Relaxed surfaces of CsGe2Br5 (P1)

Miller indices refer to the conventional cell with roughly a = 5.7 Å, b = 5.7 Å, c = 9.1 Å, alpha = 108.5°, beta = 90.5°, gamma = 89.0°. A slab's termination, or an adsorbate's site, needn't be the most stable one. Unless it was free, the lattice is the bulk crystal's, which may come from another functional.

A (001) slab (10 Br, 2 Cs and 4 Ge atoms), relaxed in r2SCAN+rVV10 with the first 6 atoms held:
16
Lattice="5.7533 0 0 0.0421 5.7443 0 0 0 29.8784" pbc="T T F"
Br 2.976 5.574 13.263
Br 5.606 2.949 13.352
Ge 5.473 5.386 13.518
Br 2.494 2.821 16.418
Ge 2.594 5.267 16.36
Br 5.165 5.439 16.424
Br 5.753 3 8.305
Ge 0.206 5.459 8.251
Br 2.682 5.596 8.278
Cs 2.818 2.747 10.703
Br 5.689 0.112 10.818
Cs 5.305 2.608 19
Br 2.481 5.71 19.01
Br 2.366 2.82 21.479
Br 5.469 5.438 21.495
Ge 2.177 5.269 21.579

A (-111) slab (20 Br, 4 Cs and 8 Ge atoms), relaxed in r2SCAN+rVV10 with the first 14 atoms held:
32
Lattice="8.1599 0 0 1.6238 10.2683 0 0 0 30.4458" pbc="T T F"
Br 5.74 7.901 12.7
Br 1.964 0.684 12.8
Br 3.758 4.669 12.774
Br 7.497 4.662 12.794
Cs 1.485 7.85 12.807
Ge 5.229 10.01 14.459
Ge 1.476 3.18 14.635
Br 3.608 8.773 15.811
Br 1.666 5.448 15.923
Br 3.424 2.208 16.016
Br 7.844 2.216 15.996
Cs 5.571 5.397 16.029
Br 7.674 8.5 16.022
Ge 9.315 7.557 17.682
Ge 1.628 8.148 8.151
Br 0.184 0.171 9.157
Br 3.456 7.15 9.491
Br 7.898 7.349 9.505
Br 5.88 3.154 9.627
Cs 5.607 10.249 9.888
Ge 7.668 2.379 11.179
Ge 5.511 5.642 11.391
Br 6.236 0.998 12.572
Ge 5.525 0.604 18.058
Br 7.704 6.267 18.975
Cs 1.483 2.875 19.129
Br 3.617 6.001 19.202
Br 5.829 3.019 19.254
Br 9.092 9.851 19.324
Br 5.335 9.991 19.342
Ge 5.041 4.921 20.907
Br 3.339 3.692 22.086
